Relaxed structures from a DFT study of the (401)[010] symmetric tilt grain boundary in rutile TiO2

They can include metastable forms and reference structures, such as a clean host or a free molecule. Learned potentials proposed many of the starting structures, and made any amorphous part.

One form of the boundary (120 O and 60 Ti atoms), relaxed in r2SCAN:
180
Lattice="4.5963 0 0 0 12.6749 0 0.5484 1.9659 33.3488" pbc="T T T"
Ti 0 6.337 0
O 3.207 3.1 0.226
O 0.917 4.651 0.273
Ti 2.282 1.416 0.451
O 3.704 10.751 0.746
O 1.387 12.342 0.811
Ti 4.606 9.025 1.141
O 3.22 5.843 1.356
O 0.908 7.381 1.384
Ti 2.338 4.197 1.564
O 3.674 0.869 1.824
O 1.402 2.453 1.884
Ti 4.592 11.852 2.119
O 3.204 8.559 2.458
O 0.88 10.112 2.481
O 3.674 3.652 2.931
Ti 2.282 6.848 2.869
O 1.378 5.193 2.998
Ti 4.595 2.012 3.05
O 3.151 11.254 3.348
O 0.905 12.874 3.401
Ti 2.254 9.55 3.773
O 1.395 7.922 4.127
O 3.659 6.382 4.157
Ti 4.616 4.741 4.392
O 3.273 1.417 4.468
O 0.92 3.01 4.519
Ti 2.389 12.463 4.599
O 1.395 10.626 5.237
O 3.626 9.066 5.259
Ti 2.304 2.607 5.722
O 3.266 4.159 5.675
O 0.924 5.695 5.785
Ti 4.434 7.296 5.826
O 3.679 11.831 5.828
O 1.329 0.761 5.894
Ti 4.642 10.171 6.349
O 3.281 6.61 7.013
Ti 4.576 13.079 7.008
O 0.626 8.458 7.144
O 3.398 1.757 7.209
O 1.442 3.325 7.238
Ti 2.221 5.093 7.35
O 4.481 11.366 7.934
O 1.157 0.776 8.51
O 1.066 5.798 8.615
O 3.335 4.202 8.723
Ti 2.34 2.284 8.807
Ti 0.388 7.671 9.174
O 3.878 9.028 9.403
O 1.801 10.706 9.497
Ti 0.585 11.926 9.614
O 3.513 1.546 9.957
O 1.118 3.13 9.955
Ti 4.594 4.748 9.982
O 3.947 6.499 10.323
O 1.669 8.05 10.386
Ti 2.823 9.794 10.729
O 3.923 11.306 10.931
O 1.127 13.055 11.09
Ti 4.717 2.047 11.313
O 3.874 3.788 11.499
O 1.644 5.352 11.485
Ti 2.591 6.991 11.843
O 3.573 8.645 12.116
O 1.36 10.273 12.181
O 1.619 2.575 12.631
Ti 0.323 12.053 12.56
O 3.909 0.992 12.705
Ti 2.424 4.293 12.791
O 3.49 5.963 13.135
O 1.232 7.524 13.135
Ti 0.406 9.244 13.352
O 3.961 10.897 13.734
O 1.671 12.506 13.754
Ti 2.534 1.6 14.048
O 1.166 4.786 14.209
O 3.473 3.23 14.251
Ti 0.266 6.482 14.532
O 3.985 8.165 14.817
O 1.679 9.741 14.814
Ti 2.638 11.426 15.128
O 1.177 2.043 15.315
O 3.497 13.144 15.365
Ti 4.778 3.767 15.572
O 1.668 7 15.827
O 3.953 5.445 15.855
Ti 2.645 8.655 16.054
O 3.507 10.384 16.441
O 1.206 11.958 16.403
Ti 0.274 0.983 16.674
O 3.939 2.683 16.946
O 1.637 4.256 16.907
Ti 2.5 5.986 17.295
O 3.477 7.641 17.522
O 1.192 9.196 17.494
Ti 0.367 10.874 17.776
O 1.648 1.497 17.984
O 3.967 12.598 18.034
Ti 2.507 3.215 18.221
O 3.466 4.9 18.535
O 1.16 6.476 18.532
Ti 4.878 8.159 18.816
O 3.979 9.854 19.14
O 1.671 11.411 19.097
Ti 2.611 13.041 19.301
O 3.474 2.135 19.595
O 1.184 3.743 19.614
Ti 4.739 5.397 19.997
O 3.912 7.117 20.214
O 1.655 8.678 20.214
Ti 2.72 10.348 20.557
O 1.235 13.649 20.644
O 3.526 12.066 20.718
Ti 4.821 2.588 20.789
O 3.785 4.368 21.168
O 1.572 5.996 21.233
Ti 2.553 7.65 21.505
O 1.27 10.852 21.849
O 3.501 9.289 21.864
Ti 0.428 12.594 22.035
O 4.017 1.585 22.259
O 1.222 3.335 22.418
Ti 2.322 4.847 22.62
O 3.476 6.591 22.963
O 1.198 8.142 23.026
Ti 0.55 9.893 23.366
O 4.027 11.511 23.393
O 1.632 13.095 23.392
Ti 4.56 2.715 23.735
O 3.344 3.934 23.851
O 1.267 5.613 23.946
Ti 4.756 6.97 24.175
Ti 2.805 12.357 24.542
O 1.809 10.439 24.625
O 4.079 8.843 24.734
O 3.988 13.865 24.838
O 0.664 3.275 25.415
Ti 2.924 9.548 25.999
O 3.703 11.316 26.111
O 1.746 12.884 26.14
O 4.519 6.183 26.205
Ti 0.568 1.562 26.341
O 1.864 8.03 26.335
Ti 0.503 4.47 27
O 1.465 2.809 27.521
Ti 0.711 7.344 27.522
O 3.815 13.88 27.455
O 4.221 8.945 27.564
Ti 2.84 12.034 27.627
O 1.878 10.482 27.673
O 3.75 4.015 28.112
O 1.519 5.575 28.09
Ti 2.756 2.178 28.749
O 4.225 11.631 28.83
O 1.871 13.224 28.88
Ti 0.529 9.9 28.956
O 3.75 6.719 29.222
O 1.486 8.259 29.192
Ti 2.891 5.091 29.576
O 4.239 1.767 29.947
O 1.994 3.387 30
Ti 0.55 12.629 30.298
O 3.767 9.448 30.351
O 1.471 10.989 30.417
Ti 2.863 7.793 30.48
O 4.265 4.529 30.867
O 1.94 6.082 30.891
Ti 0.553 2.789 31.229
O 3.743 12.188 31.465
O 1.471 13.772 31.525
Ti 2.807 10.444 31.785
O 4.237 7.26 31.965
O 1.925 8.798 31.993
Ti 0.539 5.616 32.208
O 3.758 2.298 32.538
O 1.441 3.89 32.602
Ti 2.863 13.225 32.898
O 4.228 9.99 33.075
O 1.938 11.541 33.122

One form of the boundary (108 O and 54 Ti atoms), relaxed in r2SCAN:
162
Lattice="4.5963 0 0 0 12.6749 0 -0.3565 5.8909 29.9461" pbc="T T T"
Ti 0 6.337 0
O 1.391 3.058 0.22
O 3.7 4.632 0.256
Ti 2.253 1.399 0.483
O 0.911 10.792 0.828
O 3.23 12.358 0.811
Ti 4.555 9.06 1.162
O 1.388 5.823 1.311
O 3.677 7.384 1.373
Ti 2.355 4.181 1.567
O 0.957 0.826 1.884
O 3.239 2.43 1.858
Ti -0.008 11.816 2.128
O 1.352 8.587 2.435
O 3.649 10.159 2.454
Ti 2.322 6.81 2.757
O 0.979 3.579 2.9
O 3.214 5.164 2.94
Ti -0.015 1.977 3.101
O 3.573 12.924 3.477
O 1.317 11.322 3.556
Ti 2.215 9.585 3.811
O 0.927 6.346 4.024
O 3.18 7.943 4.034
Ti 0.245 4.574 4.402
O 3.847 2.898 4.583
O 1.114 1.217 4.725
Ti 2.295 12.462 4.731
O 3.256 10.715 5.111
O 0.889 9.136 5.151
Ti 4.516 7.333 5.436
O 3.687 5.61 5.589
O 1.401 4.052 5.719
Ti -0.033 1.89 6.196
Ti -0.067 10.245 6.379
O 3.272 13.248 6.352
O 1.176 11.668 6.465
O 1.143 7 6.7
O 3.471 8.492 6.655
Ti 2.703 4.574 6.93
O 3.917 3.302 7.13
O 1.081 14.069 7.606
Ti 2.165 7.952 7.877
Ti 2.067 12.62 7.86
O 0.967 9.452 8.042
O 3.504 11.05 7.984
O 2.986 6.088 8.081
O 2.066 3.849 8.671
Ti 4.457 10.308 9.348
O 1.067 7.045 9.43
O 3.414 8.573 9.414
O 1.092 11.821 9.473
Ti 2.054 5.534 9.64
O 2.86 13.628 9.572
Ti 2.176 2.678 10.217
O 3.508 5.905 10.651
Ti 4.388 7.721 10.722
O 1.173 4.287 10.788
O 0.801 9.288 10.917
O 3.144 10.87 10.872
Ti 2.119 12.538 10.948
O 1.15 14.227 11.343
O 3.506 3.13 11.356
Ti -0.095 4.974 12.035
O 0.787 6.579 12.147
O 3.058 8.133 12.103
Ti 2.177 9.821 12.153
O 1.182 11.522 12.403
O 3.492 13.081 12.413
Ti 4.382 14.761 12.806
O 3.015 5.369 13.21
O 0.664 3.744 13.269
Ti 2.106 7.143 13.545
O 3.489 10.333 13.586
O 1.198 8.794 13.661
Ti 4.421 11.985 13.674
O 0.721 13.716 14.084
O 2.981 15.304 14.06
Ti 2.111 4.358 14.55
O 1.197 6.016 14.823
O 3.502 7.577 14.782
Ti -0.178 9.283 14.973
O 3.043 12.549 15.123
O 0.738 10.988 15.164
Ti 2.129 14.208 15.396
O 1.259 3.262 15.886
O 3.518 4.849 15.862
Ti -0.181 6.581 16.272
O 3.042 9.771 16.285
O 0.751 8.233 16.361
Ti 2.134 11.423 16.401
O 1.225 13.197 16.736
O 3.576 14.822 16.677
Ti -0.142 3.805 17.14
O 0.748 5.484 17.533
O 3.058 7.043 17.543
Ti 2.063 8.745 17.793
O 1.181 10.433 17.843
O 3.453 11.987 17.799
Ti 4.335 13.591 17.911
O 3.09 4.339 18.603
O 0.734 15.436 18.59
Ti 2.121 6.028 18.998
O 3.439 9.278 19.029
O 1.096 7.695 19.074
Ti -0.149 10.845 19.224
O 3.067 14.279 19.158
O 0.731 12.66 19.295
Ti 2.064 15.888 19.73
Ti 2.186 13.031 20.306
O 1.379 4.938 20.374
O 3.148 6.745 20.473
O 0.826 9.993 20.532
O 3.173 11.521 20.516
Ti -0.217 8.257 20.598
O 2.174 14.716 21.275
O 3.273 9.114 21.904
O 1.254 12.478 21.866
O 0.736 7.515 21.962
Ti 2.173 5.946 22.086
Ti 2.075 10.614 22.069
O 3.159 4.497 22.34
O 0.323 15.264 22.816
Ti 1.537 13.991 23.016
O 3.096 11.566 23.246
O 0.769 10.074 23.291
O 3.064 6.898 23.481
O 0.968 5.318 23.594
Ti 4.307 8.321 23.567
Ti 4.273 16.676 23.75
O 2.839 14.514 24.227
O 0.553 12.956 24.357
Ti -0.277 11.233 24.51
O 0.984 7.851 24.835
O 3.351 9.43 24.795
Ti 1.945 6.104 25.216
O 3.126 17.349 25.221
O 0.393 15.668 25.363
Ti 3.995 13.992 25.544
O 1.06 10.622 25.913
O 3.313 12.22 25.922
Ti 2.024 8.98 26.135
O 2.923 7.244 26.39
O 0.667 5.642 26.469
Ti 4.254 16.589 26.845
O 1.026 13.402 27.006
O 3.26 14.987 27.046
Ti 1.917 11.756 27.189
O 0.59 8.407 27.492
O 2.887 9.979 27.511
Ti 4.248 6.75 27.818
O 1.001 16.136 28.088
O 3.282 17.74 28.062
Ti 1.885 14.385 28.379
O 0.562 11.181 28.573
O 2.851 12.743 28.635
Ti -0.316 9.506 28.784
O 1.01 6.207 29.135
O 3.329 7.774 29.118
Ti 1.987 17.167 29.463
O 0.54 13.934 29.69
O 2.849 15.507 29.726

One form of the boundary (124 O and 62 Ti atoms), relaxed in r2SCAN:
186
Lattice="4.5963 0 0 0 12.6749 0 -0.1196 3.1246 34.1377" pbc="T T T"
Ti 2.298 6.337 0
O 3.685 3.098 0.259
O 1.393 4.657 0.316
Ti 4.567 1.403 0.485
O 3.205 10.775 0.758
O 0.903 12.35 0.822
Ti 2.341 9.066 1.117
O 3.687 5.842 1.349
O 1.403 7.379 1.386
Ti 4.581 4.157 1.601
O 3.203 0.873 1.832
O 0.899 2.444 1.902
Ti 2.28 11.822 2.136
O 3.72 8.549 2.358
O 1.4 10.118 2.409
Ti 0.058 6.854 2.731
O 3.205 3.643 2.956
O 0.903 5.195 3.011
Ti 2.299 1.966 3.11
O 3.684 11.313 3.418
O 1.382 12.897 3.445
Ti 4.564 9.605 3.786
O 3.21 6.387 4.11
O 0.884 7.908 4.146
Ti 2.289 4.641 4.413
O 3.649 1.403 4.504
O 1.367 2.996 4.561
Ti 0.003 12.443 4.72
O 3.149 9.056 4.98
O 0.93 10.653 5.027
Ti 2.324 7.356 5.429
O 3.628 4.176 5.672
Ti 4.526 2.564 5.814
O 1.377 5.725 5.77
O 0.989 0.797 6.022
O 3.283 11.887 6.074
Ti 2.344 10.291 6.315
O 3.668 6.859 6.961
O 1.732 8.456 7.119
O 3.472 1.849 7.282
O 0.865 3.432 7.275
Ti 0.127 5.252 7.322
Ti 2.264 13.113 7.32
O 3.892 9.655 7.439
O 1.336 11.232 7.544
Ti 3.135 8.159 8.259
O 1.194 5.806 8.625
O 3.552 4.369 8.695
O 1.259 1.116 8.769
Ti -0.011 2.701 8.849
Ti 4.509 10.945 8.819
O 3.381 12.32 8.785
O 3.239 6.897 9.76
O 3.458 9.646 9.756
Ti 2.414 5.343 9.971
O 1.202 11.359 10.086
O 3.494 1.928 10.226
O 0.988 3.443 10.224
Ti 2.283 13.15 10.332
O 1.343 8.638 10.945
Ti 2.267 10.177 11.144
O 3.272 11.972 11.457
O 0.999 13.63 11.554
Ti 0.004 2.809 11.736
O 3.44 4.259 11.718
O 1.565 5.904 11.694
Ti 2.034 7.652 12.337
O 3.194 9.212 12.561
O 0.885 10.848 12.616
Ti -0.018 12.518 12.767
O 3.589 1.579 12.998
O 1.275 3.203 13.041
Ti 2.37 4.861 13.202
O 3.191 6.533 13.551
O 0.834 8.095 13.59
Ti 4.457 9.879 13.884
O 3.607 11.513 14.161
O 1.317 13.092 14.152
Ti 2.323 2.046 14.322
O 3.226 3.801 14.557
O 0.88 5.39 14.575
Ti 4.483 7.042 14.979
O 3.614 8.746 15.25
O 1.317 10.329 15.217
Ti 2.163 12.035 15.547
O 0.889 2.608 15.71
O 3.171 13.731 15.731
Ti 0.062 4.287 15.878
O 1.325 7.583 16.238
O 3.634 5.982 16.258
Ti 2.223 9.271 16.535
O 0.85 12.539 16.832
O 3.137 10.976 16.86
Ti -0.06 1.562 17.069
O 3.626 3.261 17.306
O 1.34 4.823 17.278
Ti 2.254 6.529 17.603
O 3.152 8.216 17.9
O 0.843 9.818 17.879
Ti 4.414 11.513 18.26
O 1.306 2.069 18.407
O 3.588 13.191 18.428
Ti 2.314 3.765 18.591
O 3.16 5.47 18.92
O 0.863 7.053 18.888
Ti -0.006 8.757 19.159
O 3.597 10.41 19.563
O 1.251 11.998 19.581
Ti 2.154 13.754 19.816
O 3.16 2.708 19.985
O 0.87 4.287 19.977
Ti 0.019 5.921 20.254
O 3.643 7.705 20.548
O 1.286 9.267 20.587
Ti 2.106 10.938 20.936
O 3.202 12.596 21.097
O 0.888 14.22 21.14
Ti 4.495 3.281 21.371
O 3.592 4.952 21.522
O 1.283 6.587 21.577
Ti 2.443 8.148 21.801
O 2.912 9.896 22.444
O 1.037 11.54 22.42
Ti 4.473 12.99 22.401
O 3.478 2.169 22.584
O 1.205 3.827 22.68
Ti 2.21 5.623 22.993
O 3.134 7.162 23.192
Ti 2.194 2.65 23.806
O 3.489 12.356 23.914
O 0.982 13.872 23.911
O 3.275 4.44 24.052
Ti 2.062 10.456 24.167
O 1.018 6.154 24.382
O 1.238 8.902 24.377
Ti -0.032 4.854 25.318
Ti 4.488 13.099 25.289
O 1.096 3.479 25.353
O 0.925 11.431 25.442
O 3.218 14.684 25.369
O 3.282 9.993 25.513
Ti 1.342 7.641 25.879
O 3.14 4.568 26.594
O 0.585 6.144 26.698
Ti 2.213 2.686 26.817
Ti 4.349 10.548 26.815
O 3.611 12.368 26.862
O 1.005 13.95 26.856
O 2.745 7.343 27.018
O 0.809 8.941 27.177
Ti 2.133 5.509 27.823
O 1.194 3.913 28.063
O 3.488 15.003 28.116
Ti -0.05 13.235 28.324
O 3.1 10.075 28.368
O 0.849 11.624 28.465
Ti 2.153 8.444 28.709
O 3.547 5.147 29.111
O 1.327 6.743 29.158
Ti 4.474 3.357 29.418
O 3.11 12.804 29.577
O 0.828 14.396 29.634
Ti 2.188 11.158 29.725
O 3.593 7.891 29.991
O 1.267 9.413 30.027
Ti -0.088 6.194 30.352
O 3.094 2.902 30.692
O 0.793 4.486 30.72
Ti 2.178 13.834 31.028
O 3.574 10.605 31.127
O 1.271 12.156 31.181
Ti 4.419 8.946 31.407
O 3.077 5.681 31.729
O 0.757 7.25 31.78
Ti 2.197 3.978 32.002
O 3.577 13.355 32.236
O 1.274 14.926 32.306
Ti -0.104 11.642 32.537
O 3.073 8.421 32.752
O 0.789 9.957 32.788
Ti 2.136 6.733 33.021
O 3.574 3.449 33.316
O 1.272 5.025 33.38
Ti -0.09 14.396 33.653
O 3.083 11.142 33.822
O 0.792 12.702 33.878

One form of the boundary (116 O and 58 Ti atoms), relaxed in r2SCAN:
174
Lattice="4.5963 0 0 0 12.6749 0 -0.0142 -2.7476 31.3911" pbc="T T T"
Ti 2.298 6.337 0
O 3.678 3.066 0.326
O 1.402 4.639 0.356
Ti 0.031 1.412 0.512
O 3.217 10.796 0.746
O 0.915 12.347 0.801
Ti 2.272 9.054 0.964
O 3.71 5.783 1.299
O 1.393 7.394 1.331
Ti 0.024 4.135 1.761
O 3.217 0.89 1.915
O 0.932 2.439 1.954
Ti 2.277 11.87 2.125
O 3.665 8.561 2.31
O 1.371 10.152 2.345
Ti 4.568 6.836 2.685
O 3.229 3.618 3.115
O 0.867 5.172 3.08
Ti 2.333 1.919 3.24
O 3.632 11.33 3.43
O 1.36 0.248 3.478
Ti 4.57 9.676 3.553
O 3.143 6.255 3.923
O 0.92 7.903 3.91
Ti 2.344 4.59 4.599
O 3.644 1.431 4.654
O 1.317 3.003 4.721
Ti 4.59 -0.19 4.836
O 3.297 9.066 4.945
O 0.926 10.729 4.934
Ti 2.326 7.445 5.182
O 1.662 5.717 6.04
Ti 0.031 2.521 6.097
O 3.528 4.089 6.058
Ti 2.308 10.286 6.085
O 3.264 11.898 6.129
O 0.993 0.707 6.183
O 1.308 8.508 6.347
O 3.732 6.851 6.441
Ti 2.254 0.236 7.586
O 3.458 1.663 7.581
O 0.964 3.099 7.575
Ti 2.938 5.491 7.595
Ti 4.549 8.161 7.577
O 3.458 9.565 7.582
O 1.402 11.031 7.581
O 3.749 6.847 8.735
O 1.307 8.506 8.819
O 3.263 -0.773 9.029
O 0.991 0.71 8.973
Ti 0.034 2.513 9.031
O 3.531 4.093 9.103
O 1.668 5.722 9.104
Ti 2.312 10.289 9.073
Ti 2.326 7.438 9.966
O 3.298 9.063 10.216
O 0.923 10.727 10.224
Ti 4.584 -0.185 10.346
O 1.319 3.002 10.435
O 3.64 1.433 10.507
Ti 2.362 4.57 10.581
O 3.141 6.254 11.243
O 0.926 7.895 11.258
Ti 4.562 9.696 11.59
O 1.359 0.255 11.67
O 3.634 11.336 11.722
Ti 2.312 1.909 11.894
O 3.225 3.625 12.042
O 0.865 5.169 12.089
Ti 4.587 6.806 12.441
O 3.657 8.557 12.843
O 1.372 10.147 12.805
Ti 2.278 -0.793 13.092
O 3.207 0.9 13.244
O 0.92 2.448 13.201
Ti 0.021 4.11 13.442
O 3.702 5.787 13.88
O 1.376 7.374 13.855
Ti 2.296 9.049 14.122
O 0.903 -0.314 14.328
O 3.205 10.795 14.399
Ti 4.58 1.45 14.657
O 3.675 3.088 14.84
O 1.399 4.642 14.825
Ti 2.304 6.282 15.113
O 0.905 9.588 15.448
O 3.204 8.023 15.496
Ti -0.007 -1.374 15.696
O 3.677 0.339 15.944
O 1.378 1.904 15.895
Ti 2.278 3.646 16.279
O 3.183 5.285 16.566
O 0.907 6.839 16.551
Ti 0.002 8.478 16.734
O 1.377 -0.868 16.992
O 3.679 10.241 17.063
Ti 2.286 0.879 17.269
O 3.206 2.553 17.536
O 0.881 4.14 17.511
Ti 4.562 5.817 17.949
O 1.375 9.027 18.148
O 3.662 7.479 18.191
Ti 2.304 10.72 18.299
O 0.925 1.371 18.548
O 3.211 -0.22 18.586
Ti -0.005 3.121 18.95
O 3.717 4.758 19.302
O 1.357 6.302 19.349
Ti 2.27 8.018 19.497
O 0.948 -1.409 19.669
O 3.223 9.672 19.721
Ti 0.021 0.231 19.801
O 3.656 2.032 20.133
O 1.441 3.673 20.148
Ti 2.22 5.357 20.81
O 0.942 8.494 20.884
O 3.263 6.925 20.956
Ti -0.002 10.112 21.045
O 3.659 -0.8 21.167
O 1.284 0.864 21.175
Ti 2.256 2.489 21.425
Ti 2.27 -0.362 22.318
O 2.914 4.205 22.287
O 1.051 5.834 22.288
Ti 4.548 7.415 22.36
O 3.591 9.217 22.418
O 1.319 10.7 22.362
O 3.275 1.421 22.572
O 0.834 3.08 22.656
O 3.18 -1.104 23.81
O 1.124 0.362 23.809
Ti 0.033 1.766 23.814
Ti 1.644 4.436 23.796
O 3.618 6.828 23.816
O 1.124 8.265 23.81
Ti 2.328 9.692 23.805
O 0.85 3.076 24.95
O 3.274 1.419 25.044
O 3.589 9.22 25.208
O 1.318 -1.971 25.263
Ti 2.274 -0.358 25.306
O 1.054 5.838 25.333
Ti 4.551 7.406 25.294
O 2.92 4.21 25.351
Ti 2.256 2.483 26.21
O 1.285 0.861 26.446
O 3.657 -0.802 26.457
Ti -0.008 10.117 26.555
O 3.265 6.924 26.67
O 0.938 8.496 26.737
Ti 2.238 5.337 26.792
O 3.662 2.024 27.481
O 1.439 3.672 27.468
Ti 0.012 0.251 27.838
O 3.222 9.68 27.913
O 0.95 -1.403 27.961
Ti 2.249 8.008 28.151
O 3.715 4.755 28.311
O 1.353 6.309 28.276
Ti 0.014 3.091 28.706
O 3.211 -0.225 29.046
O 0.918 1.366 29.081
Ti 2.305 -1.942 29.266
O 3.65 7.488 29.437
O 1.365 9.037 29.476
Ti 4.558 5.793 29.631
O 3.189 2.533 30.06
O 0.872 4.144 30.092
Ti 2.31 0.874 30.427
O 3.667 -2.419 30.59
O 1.365 -0.869 30.645
Ti 4.551 8.515 30.879
O 3.18 5.289 31.035
O 0.904 6.861 31.065
